Relaxed structures: Fm-3m Au(100) on C2/c Li3TaO4(001)

4 cells of Au(100) on 1 of Li3TaO4(001), with [01-1] along [1-10]; the film is strained by +2.9% and +2.5% in the plane and −5.1% along its normal. The learned potential PET-MAD placed the film on the substrate, for up to three pairs of terminations. DFT then relaxed up to 6 Å on each side of the interface, with the rest of the substrate held and the rest of the film rigid, and the same atoms of each slab alone.

The interface (24 Au, 30 Li, 40 O and 10 Ta atoms), relaxed in r2SCAN+rVV10:
104
Lattice="5.9714 0 0 -0.0198 5.9714 0 0 0 44.8" pbc="T T F"
O 2.512 0.967 6.832
O 5.022 3.635 6.787
Li 0.892 2.075 6.992
Li 3.65 5.215 7.039
Li 0.328 5.115 7.069
O 5.27 0.812 7.197
Ta 3.943 2.138 7.261
O 2.321 3.66 7.275
Li 2.145 0.743 9.113
O 3.717 2.321 9.143
O 0.756 5.145 9.131
Li 5.519 0.715 9.213
Ta 2.016 3.764 9.172
O 0.841 2.291 9.267
O 3.627 5.139 9.303
Li 5.196 3.753 9.357
O 5.167 0.674 11.209
Li 3.7 2.259 11.209
O 2.339 3.819 11.169
O 2.316 0.697 11.325
Li 0.757 1.998 11.256
Ta 3.711 5.429 11.266
O 5.144 3.833 11.364
Li 0.726 5.319 11.374
Li 2.236 3.648 13.239
O 3.798 5.127 13.229
Li 2.231 1.005 13.327
O 0.669 2.297 13.272
Ta 5.217 3.532 13.319
Li 5.233 0.734 13.422
O 3.792 2.3 13.375
O 0.639 5.145 13.418
O 2.183 0.684 15.328
O 5.298 3.829 15.285
Li 3.733 5.22 15.28
Li 3.472 2.25 15.376
O 2.175 3.807 15.431
Ta 0.935 5.227 15.384
O 5.327 0.669 15.474
Li 0.829 2.236 15.464
O 0.63 5.307 17.344
Ta 5.021 0.749 17.434
O 3.781 2.169 17.387
Li 2.484 3.726 17.442
Li 5.127 3.74 17.354
Li 2.223 0.756 17.538
O 0.658 2.147 17.533
O 3.774 5.292 17.491
O 5.318 0.831 19.4
O 2.164 3.676 19.443
Li 0.723 5.242 19.396
Ta 0.74 2.444 19.499
O 5.287 3.679 19.546
Li 3.725 4.971 19.491
O 2.158 0.849 19.589
Li 3.72 2.328 19.579
Li 5.234 0.653 21.454
O 0.817 2.14 21.456
O 3.639 5.284 21.5
Ta 2.237 0.547 21.55
O 3.624 2.168 21.649
Li 2.234 3.718 21.622
Li 5.195 3.975 21.556
O 0.797 5.286 21.606
O 2.333 0.843 23.512
Li 0.779 2.221 23.587
Ta 3.955 2.211 23.617
O 5.139 3.672 23.552
Li 0.47 5.224 23.6
O 5.19 0.811 23.663
O 2.288 3.662 23.729
Li 3.813 5.223 23.704
O 3.634 2.299 25.54
Li 2.234 0.751 25.631
Ta 2.107 3.817 25.633
O 0.781 5.153 25.583
Li 5.477 0.74 25.744
Li 5.178 3.823 25.743
O 0.855 2.324 25.755
O 3.583 5.074 25.781
Au 3.76 5.306 28.244
Au 0.8 2.332 28.251
Au 3.751 2.331 28.272
Au 0.78 5.287 28.294
Au 2.279 0.816 30.207
Au 5.259 0.823 30.176
Au 2.271 3.804 30.223
Au 5.248 3.799 30.207
Au 0.772 2.301 32.164
Au 3.765 2.303 32.187
Au 0.763 5.295 32.182
Au 3.757 5.297 32.166
Au 2.274 0.812 34.134
Au 5.259 0.812 34.134
Au 2.264 3.798 34.134
Au 5.25 3.798 34.134
Au 0.776 2.301 36.109
Au 3.762 2.301 36.109
Au 0.767 5.287 36.109
Au 3.752 5.287 36.109
Au 2.277 0.81 38.043
Au 5.263 0.81 38.043
Au 2.267 3.796 38.043
Au 5.253 3.796 38.043

The slab of C2/c Li3TaO4(001) alone (30 Li, 40 O and 10 Ta atoms), relaxed in r2SCAN+rVV10:
80
Lattice="5.9714 0 0 -0.0198 5.9714 0 0 0 33.6" pbc="T T F"
O 2.512 0.967 7.207
O 5.022 3.635 7.163
Li 0.892 2.075 7.367
Li 0.328 5.115 7.444
Li 3.65 5.215 7.414
O 5.27 0.812 7.572
Ta 3.943 2.138 7.636
O 2.321 3.66 7.65
Li 2.145 0.743 9.488
O 3.717 2.321 9.518
Ta 2.016 3.764 9.547
O 0.756 5.145 9.506
Li 5.519 0.715 9.588
O 0.841 2.291 9.642
Li 5.196 3.753 9.732
O 3.627 5.139 9.678
O 2.339 3.819 11.544
O 5.167 0.674 11.585
Li 0.757 1.998 11.631
Li 3.7 2.259 11.584
Ta 3.711 5.429 11.641
O 2.316 0.697 11.7
O 5.144 3.833 11.74
Li 0.726 5.319 11.749
O 0.669 2.297 13.647
Li 2.236 3.648 13.614
O 3.798 5.127 13.604
Li 2.231 1.005 13.702
Ta 5.217 3.532 13.694
Li 5.233 0.734 13.797
O 3.792 2.3 13.75
O 0.639 5.145 13.793
O 2.183 0.684 15.703
O 5.298 3.829 15.66
Li 3.733 5.22 15.656
O 5.327 0.669 15.849
Li 0.829 2.236 15.839
Li 3.472 2.25 15.751
O 2.175 3.807 15.806
Ta 0.935 5.227 15.759
Li 5.127 3.74 17.729
O 0.63 5.307 17.72
Ta 5.021 0.749 17.809
O 3.781 2.169 17.762
Li 2.484 3.726 17.817
Li 2.223 0.756 17.913
O 0.658 2.147 17.908
O 3.774 5.292 17.866
O 5.318 0.831 19.775
O 2.164 3.676 19.818
Li 0.723 5.242 19.771
Ta 0.74 2.444 19.874
O 5.287 3.679 19.921
Li 3.725 4.971 19.866
O 2.158 0.849 19.964
Li 3.72 2.328 19.954
Li 5.226 0.664 21.821
O 0.812 2.142 21.832
Ta 2.244 0.547 21.927
Li 5.192 3.97 21.938
O 3.64 5.278 21.881
O 3.621 2.156 22.037
Li 2.242 3.714 21.995
O 0.793 5.296 21.982
Li 0.758 2.226 23.841
O 2.33 0.834 23.893
O 5.114 3.677 23.934
Ta 3.94 2.204 24.036
Li 0.444 5.25 23.996
Li 3.798 5.221 24.04
O 5.199 0.825 24.07
O 2.241 3.66 24.067
O 3.629 2.309 25.932
Ta 2.019 3.829 25.951
O 0.689 5.152 26.011
Li 5.628 0.85 26.145
Li 2.309 0.759 26.205
Li 5.06 3.892 26.243
O 0.932 2.339 26.418
O 3.439 4.992 26.408

The strained slab of Fm-3m Au(100) alone (24 Au atoms), relaxed in r2SCAN+rVV10:
24
Lattice="5.9714 0 0 -0.0198 5.9714 0 0 0 23.04" pbc="T T F"
Au 0.783 2.289 6.627
Au 3.774 2.29 6.627
Au 0.769 5.275 6.629
Au 3.766 5.275 6.629
Au 2.277 0.797 8.556
Au 5.262 0.8 8.566
Au 2.269 3.785 8.558
Au 5.255 3.783 8.566
Au 0.779 2.294 10.537
Au 3.761 2.295 10.537
Au 0.768 5.281 10.537
Au 3.752 5.282 10.537
Au 2.275 0.802 12.504
Au 5.26 0.802 12.504
Au 2.265 3.788 12.504
Au 5.25 3.788 12.504
Au 0.777 2.292 14.479
Au 3.763 2.292 14.479
Au 0.767 5.277 14.479
Au 3.753 5.277 14.479
Au 2.278 0.8 16.413
Au 5.264 0.8 16.413
Au 2.268 3.786 16.413
Au 5.254 3.786 16.413

The interface (24 Au, 30 Li, 40 O and 10 Ta atoms), relaxed in r2SCAN+rVV10:
104
Lattice="5.9714 0 0 -0.0198 5.9714 0 0 0 44.8" pbc="T T F"
O 0.967 1.978 6.846
O 3.631 5.465 6.771
Li 5.227 0.831 6.976
Li 2.076 3.593 7.066
Li 5.08 4.143 7.076
O 0.797 5.197 7.209
Ta 2.146 0.547 7.266
O 3.642 2.212 7.286
O 2.333 0.769 9.15
Li 0.748 2.277 9.098
O 5.16 3.726 9.145
Ta 3.948 2.307 9.183
Li 0.451 5.229 9.22
O 5.179 0.869 9.267
O 2.318 3.642 9.314
Li 3.829 5.284 9.393
Li 2.15 0.758 11.219
O 3.622 2.334 11.178
O 0.794 5.15 11.223
Li 5.468 0.767 11.27
O 0.797 2.309 11.34
Ta 2.029 3.725 11.275
Li 5.204 3.742 11.389
O 3.643 5.137 11.379
Li 3.721 2.259 13.236
O 2.324 3.819 13.24
O 5.162 0.693 13.283
Li 0.752 1.988 13.332
Ta 3.718 5.433 13.339
O 2.313 0.696 13.386
O 5.136 3.837 13.429
Li 0.727 5.316 13.419
O 0.669 2.297 15.343
Li 2.236 3.648 15.31
O 3.798 5.127 15.3
Li 2.231 1.005 15.398
O 3.792 2.3 15.446
Ta 5.217 3.532 15.39
Li 5.233 0.734 15.493
O 0.639 5.145 15.489
O 2.183 0.684 17.398
Li 3.472 2.25 17.447
O 5.298 3.829 17.356
Li 3.733 5.22 17.351
O 5.327 0.669 17.545
Li 0.829 2.236 17.535
O 2.175 3.807 17.502
Ta 0.935 5.227 17.455
Li 5.127 3.74 19.425
O 0.63 5.307 19.415
Ta 5.021 0.749 19.505
O 3.781 2.169 19.458
Li 2.484 3.726 19.513
Li 2.223 0.756 19.609
O 0.658 2.147 19.604
O 3.774 5.292 19.561
O 5.315 0.831 21.469
O 2.16 3.675 21.514
Li 0.71 5.239 21.47
Li 3.721 2.324 21.628
Ta 0.74 2.444 21.57
O 5.286 3.674 21.62
Li 3.718 4.982 21.571
O 2.161 0.856 21.664
O 0.828 2.14 23.529
Ta 2.198 0.522 23.63
Li 5.202 0.671 23.595
Li 5.191 4.002 23.616
O 3.619 5.28 23.567
O 3.671 2.162 23.747
Li 2.21 3.713 23.731
O 0.771 5.268 23.679
O 2.29 0.828 25.556
Li 0.783 2.323 25.645
O 5.161 3.663 25.602
Ta 3.848 2.316 25.656
O 5.091 0.819 25.772
O 2.372 3.58 25.797
Li 0.478 5.236 25.757
Li 3.714 5.212 25.754
Au 2.263 0.82 28.284
Au 5.214 0.82 28.27
Au 2.227 3.791 28.255
Au 5.207 3.776 28.308
Au 0.748 2.289 30.222
Au 3.722 2.295 30.238
Au 0.737 5.284 30.188
Au 3.714 5.275 30.221
Au 2.237 0.793 32.201
Au 5.23 0.791 32.177
Au 2.224 3.787 32.181
Au 5.219 3.786 32.197
Au 0.742 2.288 34.148
Au 3.728 2.288 34.148
Au 0.732 5.274 34.148
Au 3.718 5.274 34.148
Au 2.24 0.792 36.123
Au 5.226 0.792 36.123
Au 2.23 3.777 36.123
Au 5.216 3.777 36.123
Au 0.745 2.286 38.057
Au 3.731 2.286 38.057
Au 0.735 5.271 38.057
Au 3.721 5.271 38.057

The slab of C2/c Li3TaO4(001) alone (30 Li, 40 O and 10 Ta atoms), relaxed in r2SCAN+rVV10:
80
Lattice="5.9714 0 0 -0.0198 5.9714 0 0 0 33.6" pbc="T T F"
O 3.631 5.465 7.142
O 0.967 1.978 7.217
Li 5.227 0.831 7.347
Li 2.076 3.593 7.437
Li 5.08 4.143 7.447
Ta 2.146 0.547 7.637
O 0.797 5.197 7.58
O 3.642 2.212 7.657
O 2.333 0.769 9.52
Li 0.748 2.277 9.469
O 5.16 3.726 9.516
O 5.179 0.869 9.637
Ta 3.948 2.307 9.553
Li 0.451 5.229 9.591
O 2.318 3.642 9.685
Li 3.829 5.284 9.763
O 3.622 2.334 11.549
Li 2.15 0.758 11.589
Li 5.468 0.767 11.641
Ta 2.029 3.725 11.646
O 0.794 5.15 11.594
O 0.797 2.309 11.711
O 3.643 5.137 11.75
Li 5.204 3.742 11.759
Li 3.721 2.259 13.607
O 2.324 3.819 13.611
O 5.162 0.693 13.654
Li 0.752 1.988 13.702
Ta 3.718 5.433 13.71
O 2.313 0.696 13.757
O 5.136 3.837 13.8
Li 0.727 5.316 13.79
O 0.669 2.297 15.713
Li 2.236 3.648 15.68
O 3.798 5.127 15.671
Li 2.231 1.005 15.768
O 3.792 2.3 15.817
Ta 5.217 3.532 15.761
Li 5.233 0.734 15.864
O 0.639 5.145 15.86
O 5.298 3.829 17.727
Li 3.733 5.22 17.722
O 2.183 0.684 17.769
Li 3.472 2.25 17.818
Ta 0.935 5.227 17.825
O 5.327 0.669 17.915
Li 0.829 2.236 17.906
O 2.175 3.807 17.872
O 3.781 2.169 19.829
Li 5.127 3.74 19.796
O 0.63 5.307 19.786
Ta 5.021 0.749 19.876
Li 2.484 3.726 19.884
O 3.774 5.292 19.932
Li 2.223 0.756 19.979
O 0.658 2.147 19.975
O 5.312 0.829 21.841
Li 0.725 5.241 21.827
Ta 0.751 2.444 21.941
O 2.162 3.683 21.887
Li 3.704 4.984 21.949
O 2.147 0.856 22.05
Li 3.723 2.321 22.003
O 5.293 3.675 21.992
Li 5.162 0.639 23.827
O 0.834 2.16 23.907
Ta 2.171 0.529 24.045
Li 5.218 4 24.009
O 3.594 5.277 23.955
O 3.709 2.155 24.078
Li 2.21 3.723 24.092
O 0.737 5.285 24.08
O 2.271 0.844 25.941
Ta 3.917 2.333 25.962
O 5.239 3.66 26.022
Li 0.885 2.412 26.166
Li 0.317 5.358 26.163
Li 3.622 5.231 26.272
O 4.976 0.833 26.45
O 2.493 3.514 26.385
